Relaxed surfaces of MgCu2Si2 (I4/mmm)

Miller indices refer to the conventional cell with roughly a = 3.8 Å, c = 9.8 Å. A slab's termination, or an adsorbate's site, needn't be the most stable one. Unless it was free, the lattice is the bulk crystal's, which may come from another functional.

A (101) slab (16 Cu, 8 Mg and 16 Si atoms), relaxed in PBEsol:
40
Lattice="5.6922 0 0 2.592 7.2318 0 0 0 28.6637" pbc="T T F"
Mg 5.49 0.028 7.714
Si 4.714 2.561 8.319
Cu 3.018 0.991 8.442
Cu 4.025 4.708 8.367
Si 5.872 5.951 8.468
Si 1.002 1.873 9.311
Si 2.106 5.231 9.502
Cu 3.979 6.784 9.793
Cu 2.929 3.05 9.894
Mg 4.496 0.562 10.761
Mg 5.578 4.021 10.833
Cu 1.464 1.538 11.608
Cu 2.95 5.083 11.702
Si 4.729 6.565 12.045
Si 3.335 2.82 12.211
Si 6.736 5.819 12.861
Si 5.357 2.105 13.006
Cu 1.454 3.572 13.421
Cu 2.922 7.115 13.488
Mg 4.452 4.619 14.264
Mg 3.045 0.855 14.399
Cu 6.043 1.902 15.243
Cu 7.166 5.59 15.175
Si 2.14 3.369 15.657
Si 3.353 6.887 15.802
Si 4.161 2.654 16.453
Si 5.36 6.141 16.618
Cu 4.547 0.391 16.962
Cu 6.032 3.936 17.055
Mg 1.919 1.453 17.83
Mg 3 4.912 17.903
Cu 4.567 2.424 18.77
Cu 6.11 5.921 18.871
Si 5.39 0.243 19.162
Si 6.494 3.601 19.352
Cu 4.479 4.482 20.222
Si 4.216 6.755 20.196
Cu 3.472 0.766 20.297
Si 2.782 2.913 20.345
Mg 2.007 5.446 20.949

A (101) slab (8 Cu, 4 Mg and 8 Si atoms), relaxed in PBEsol with the first 8 atoms held:
20
Lattice="3.8411 0 0 -1.9206 5.3584 0 0 0 27.7672" pbc="T T F"
Si 0 2.225 11.232
Si 0 4.362 12.053
Cu 0 0.27 12.539
Mg 1.921 2.605 13.435
Cu 0 4.94 14.332
Si 0 0.848 14.818
Si 0 2.985 15.639
Cu 1.921 4.252 16.125
Si 0 3.613 7.506
Cu 1.921 2.442 7.561
Si 1.921 0.317 8.442
Cu 0 1.611 8.949
Mg 1.921 4.053 9.85
Cu 1.921 0.959 10.732
Mg 1.921 1.325 17.026
Cu 0 3.583 17.93
Si 1.921 4.945 18.345
Si 0 1.683 19.444
Cu 1.921 2.934 19.557
Mg 0 5.167 20.225

A (112) slab (12 Cu, 6 Mg and 12 Si atoms), relaxed in PBEsol:
30
Lattice="5.4322 0 0 0 5.6922 0 0 0 27.3472" pbc="T T F"
Si 0 3.452 6.973
Cu 1.266 1.767 7.933
Cu 4.166 1.767 7.933
Mg 2.716 4.269 7.915
Si 0 5.455 8.087
Si 2.716 2.056 9.71
Cu 1.349 0.18 10.015
Cu 4.084 0.18 10.015
Mg 0 3.302 10.024
Si 2.716 4.099 10.751
Si 0 0.879 11.813
Cu 1.344 4.774 12.538
Cu 4.089 4.774 12.538
Mg 2.716 1.748 12.619
Si 0 2.879 12.932
Si 2.716 5.125 14.416
Mg 0 0.565 14.729
Cu 1.372 3.23 14.809
Cu 4.06 3.23 14.809
Si 2.716 1.433 15.534
Si 0 3.906 16.596
Cu 1.368 2.132 17.332
Cu 4.065 2.132 17.332
Mg 2.716 4.703 17.324
Si 0 0.256 17.637
Si 2.716 2.55 19.26
Cu 1.45 0.546 19.414
Cu 3.982 0.546 19.414
Mg 0 3.736 19.432
Si 2.716 4.552 20.374

A (103) slab (12 Cu, 6 Mg and 12 Si atoms), relaxed in PBEsol:
30
Lattice="3.8411 0 0 -1.9206 7.6303 0 0 0 28.1703" pbc="T T F"
Si 0.001 6.676 7.38
Cu 1.922 1.42 7.585
Mg 1.921 4.732 7.867
Si 0.002 2.556 8.019
Cu 0.001 0.072 8.385
Cu 0 6.371 9.777
Si 0.001 3.986 9.87
Mg 1.923 1.841 10.351
Si 1.92 7.242 10.726
Cu 1.921 4.871 10.923
Cu 0 3.488 12.191
Si -0.001 1.153 12.434
Mg -0.002 6.558 12.827
Si 1.92 4.366 13.217
Cu 1.92 2.024 13.458
Cu 0.001 0.564 14.713
Si 1.921 5.852 14.953
Mg 0.002 3.66 15.343
Si 1.921 1.435 15.737
Cu 0 6.729 15.979
Cu 1.92 5.346 17.247
Si 1.921 2.976 17.444
Mg -0.002 0.746 17.819
Si -0.001 6.231 18.301
Cu 0 3.846 18.394
Cu 1.919 2.515 19.786
Si 1.919 0.031 20.151
Mg 1.92 5.486 20.303
Cu -0.002 1.168 20.585
Si -0.001 3.542 20.79

A (114) slab (24 Cu, 12 Mg and 24 Si atoms), relaxed in PBEsol:
60
Lattice="7.8683 0 0 -3.7503 10.1965 0 0 0 25.3594" pbc="T T F"
Si -0.509 1.718 7.542
Si -2.384 6.817 7.542
Cu 5.291 2.408 8.083
Cu 3.416 7.506 8.083
Mg 1.829 0.622 8.38
Mg -0.047 5.72 8.38
Si 1.021 3.253 8.754
Si 4.899 4.702 8.79
Si -0.854 8.352 8.754
Si 3.024 9.8 8.79
Cu 4.45 0.139 9.013
Cu 2.575 5.237 9.013
Cu 3.274 2.906 9.161
Cu 1.399 8.005 9.161
Mg 6.66 2.429 10.265
Mg 4.785 7.527 10.265
Si 0.208 0.048 10.723
Si -1.668 5.146 10.723
Si 3.823 1.413 10.83
Cu 0.633 4.555 10.842
Si 1.948 6.511 10.83
Cu -1.242 9.653 10.842
Cu 1.557 2.059 10.869
Cu -0.319 7.157 10.869
Mg 3.586 4.215 11.771
Mg 1.711 9.314 11.771
Si 5.233 1.906 12.58
Si 3.358 7.004 12.58
Cu -0.345 1.272 12.652
Cu -1.365 3.887 12.707
Cu -2.22 6.37 12.652
Cu -3.24 8.985 12.707
Si 0.925 3.253 12.779
Si -0.95 8.351 12.779
Mg 2.572 0.944 13.589
Mg 0.697 6.042 13.589
Cu 5.526 0.604 14.518
Cu 4.602 3.1 14.49
Si 2.336 3.746 14.529
Cu 3.651 5.702 14.518
Cu 2.727 8.198 14.49
Si 0.46 8.845 14.529
Si 7.826 0.013 14.636
Si 5.951 5.111 14.636
Mg -0.502 2.73 15.095
Mg -2.377 7.828 15.095
Cu 2.885 2.253 16.198
Cu 1.009 7.351 16.198
Cu 1.708 5.02 16.346
Cu -0.167 10.118 16.346
Si 1.259 0.457 16.57
Si 5.138 1.906 16.605
Si -0.616 5.555 16.57
Si 3.262 7.004 16.605
Mg 4.33 4.537 16.979
Mg 2.455 9.635 16.979
Cu 0.868 2.751 17.276
Cu -1.008 7.849 17.276
Si -1.201 3.441 17.818
Si -3.076 8.539 17.818

A (102) slab (28 Cu, 14 Mg and 28 Si atoms), relaxed in PBEsol with the first 24 atoms held:
70
Lattice="7.6822 0 0 0 12.614 0 0 0 24.983" pbc="T T F"
Si 0 4.876 10.904
Si 3.841 4.876 10.904
Si 1.921 8.197 11.033
Si 5.762 8.197 11.033
Mg 1.921 2.798 11.73
Mg 5.762 2.798 11.73
Cu 1.921 5.951 11.73
Cu 5.762 5.951 11.73
Cu 1.921 12.258 11.73
Cu 5.762 12.258 11.73
Si 1.921 10.013 12.427
Si 5.762 10.013 12.427
Si 0 0.72 12.556
Si 3.841 0.72 12.556
Cu 0 4.782 13.253
Cu 3.841 4.782 13.253
Mg 0 7.935 13.253
Mg 3.841 7.935 13.253
Cu 0 11.089 13.253
Cu 3.841 11.089 13.253
Si 0 2.536 13.95
Si 3.841 2.536 13.95
Si 1.921 5.858 14.079
Si 5.762 5.858 14.079
Mg 7.68 12.115 7.61
Cu 3.842 9.097 7.699
Si 3.839 6.754 7.834
Si 0.003 6.867 7.803
Cu 0.001 9.291 7.8
Si 2.02 10.386 7.967
Si 5.666 10.374 8.002
Cu 1.912 7.973 8.644
Cu 5.771 7.966 8.641
Mg 1.888 5.08 8.748
Mg 5.794 5.079 8.75
Cu 1.914 1.962 9.01
Cu 5.768 1.965 9.007
Si 3.84 3.129 9.325
Si 0.001 3.091 9.381
Si 2.042 12.252 9.355
Si 5.64 12.254 9.361
Cu 0.001 0.719 10.114
Cu 3.84 0.882 10.203
Cu 0 7.153 10.228
Cu 3.841 7.162 10.231
Mg 3.834 10.275 10.323
Mg 0.007 10.376 10.357
Mg 1.914 0.357 14.626
Mg 5.769 0.458 14.66
Cu 1.921 3.58 14.755
Cu 5.761 3.571 14.752
Cu 5.763 9.851 14.78
Cu 1.92 10.014 14.869
Si 1.92 7.643 15.602
Si 3.963 11.094 15.622
Si 7.56 11.096 15.628
Si 5.763 7.604 15.659
Cu 0.007 8.771 15.973
Cu 3.835 8.769 15.976
Mg 0.032 5.653 16.235
Mg 3.809 5.654 16.233
Cu 0.009 2.76 16.339
Cu 3.832 2.768 16.342
Si 7.583 0.347 17.016
Si 3.937 0.359 16.981
Si 5.764 3.979 17.149
Cu 1.919 1.443 17.183
Si 1.918 3.866 17.181
Cu 5.761 1.636 17.284
Mg 1.922 11.232 17.373

A (213) slab (28 Cu, 14 Mg and 28 Si atoms), relaxed in PBEsol with the first 28 atoms held:
70
Lattice="8.589 0 0 -1.7178 11.254 0 0 0 25.0098" pbc="T T F"
Si 4.295 2.984 10.454
Si 3.436 8.611 10.454
Cu 2.577 4.583 10.596
Cu 1.718 10.21 10.596
Cu 5.153 4.977 11.36
Cu 4.295 10.604 11.36
Si 4.295 0.949 11.502
Si 3.436 6.576 11.502
Mg 6.871 2.36 11.741
Mg 6.012 7.987 11.741
Si 0.859 3.771 11.981
Si 0 9.398 11.981
Cu 7.73 5.37 12.123
Cu 6.871 10.997 12.123
Cu 2.577 0.136 12.887
Cu 1.718 5.763 12.887
Si 0.859 1.735 13.029
Si 0 7.362 13.029
Mg 3.436 3.146 13.268
Mg 2.577 8.773 13.268
Si 6.012 4.557 13.508
Si 5.153 10.184 13.508
Cu 5.153 0.53 13.65
Cu 4.295 6.157 13.65
Cu 7.73 0.923 14.414
Cu 6.871 6.55 14.414
Si 6.012 2.522 14.556
Si 5.153 8.149 14.556
Si 2.845 1.391 7.222
Si 1.768 6.97 7.342
Mg 0.409 0.117 7.553
Cu 0.221 8.572 7.84
Cu 1.093 2.768 7.853
Cu 2.644 8.851 8.346
Cu 3.443 3.318 8.37
Si 1.757 4.967 8.365
Si 1.109 10.647 8.377
Si 7.661 2.179 8.731
Si 6.871 7.794 8.734
Mg 5.169 0.849 8.812
Mg 4.242 6.399 8.805
Cu 6.051 3.726 9.207
Cu 5.232 9.341 9.198
Cu -0.003 4.139 9.777
Cu -0.823 9.842 9.776
Si 6.877 5.795 9.893
Si 7.719 0.179 9.958
Mg 1.766 1.463 10.24
Mg 0.859 7.056 10.174
Mg 0 4.078 14.836
Mg -0.907 9.67 14.77
Si 2.571 5.338 15.117
Si 1.729 10.954 15.052
Cu 1.682 1.291 15.234
Cu 0.862 6.994 15.233
Cu 4.216 1.792 15.811
Cu 3.397 7.407 15.803
Mg 5.206 4.735 16.205
Mg 4.279 10.284 16.198
Si 2.576 3.34 16.276
Si 1.787 8.954 16.279
Si 8.339 0.486 16.633
Si -0.898 6.167 16.644
Cu 6.005 7.815 16.64
Cu 6.804 2.282 16.664
Cu 0.638 2.561 17.17
Cu -0.234 8.365 17.157
Mg 0.45 11.016 17.457
Si 7.68 4.164 17.668
Si 6.603 9.742 17.787

A (116) slab (32 Cu, 16 Mg and 32 Si atoms), relaxed in PBEsol with the first 30 atoms held:
80
Lattice="9.5613 0 0 0 10.8643 0 0 0 25.6883" pbc="T T F"
Si 2.321 0 10.893
Si 2.321 5.432 10.893
Si 5.833 2.716 11.423
Si 5.833 8.148 11.423
Cu 7.7 1.358 11.869
Mg 2.92 2.716 11.869
Cu 7.7 4.074 11.869
Cu 7.7 6.79 11.869
Mg 2.92 8.148 11.869
Cu 7.7 9.506 11.869
Si 0.006 2.716 12.314
Si 0.006 8.148 12.314
Si 3.519 0 12.844
Si 3.519 5.432 12.844
Mg 0.605 0 13.29
Cu 5.386 1.358 13.29
Cu 5.386 4.074 13.29
Mg 0.605 5.432 13.29
Cu 5.386 6.79 13.29
Cu 5.386 9.506 13.29
Si 7.253 0 13.735
Si 7.253 5.432 13.735
Si 1.204 2.716 14.265
Si 1.204 8.148 14.265
Cu 3.071 1.358 14.711
Mg 7.852 2.716 14.711
Cu 3.071 4.074 14.711
Cu 3.071 6.79 14.711
Mg 7.852 8.148 14.711
Cu 3.071 9.506 14.711
Si 7.911 0 7.587
Si 7.498 5.432 7.671
Mg 0.935 0 7.992
Cu 6 1.223 7.995
Mg 0.641 5.432 7.968
Cu 6 9.642 7.995
Cu 5.608 4.2 8.096
Cu 5.608 6.664 8.096
Si 4.013 0 8.19
Si 0.986 2.856 8.452
Si 0.986 8.009 8.452
Mg 7.868 2.775 9.027
Mg 7.868 8.089 9.027
Cu 3.006 4.133 9.057
Cu 3.006 6.731 9.057
Cu 2.681 1.601 9.266
Cu 2.681 9.263 9.266
Si 4.74 2.559 9.366
Si 4.74 8.306 9.366
Si 8.194 0 9.941
Si 8.119 5.432 9.954
Cu 0.481 1.428 10.456
Cu 0.461 4.09 10.505
Cu 0.461 6.775 10.505
Cu 0.481 9.436 10.456
Mg 5.254 5.432 10.559
Mg 5.471 0 10.75
Si 4.934 2.678 15.216
Si 4.934 8.187 15.216
Mg 5.34 5.432 15.611
Si 8.103 0 15.927
Cu 0.945 4.228 16.019
Si 8.398 5.432 16.012
Cu 0.945 6.637 16.019
Mg 5.198 0 16.154
Cu 0.287 1.537 16.177
Cu 0.287 9.327 16.177
Si 2.103 0 16.474
Si 2.908 5.432 16.768
Cu 7.308 1.782 17.152
Mg 2.616 2.594 17.212
Mg 2.616 8.27 17.212
Cu 7.308 9.082 17.152
Si 9.009 3.354 17.504
Cu 6.895 4.238 17.536
Cu 6.895 6.626 17.536
Si 9.009 7.51 17.504
Si 5.214 2.693 17.572
Si 5.214 8.171 17.572
Si 4.873 5.432 18.255
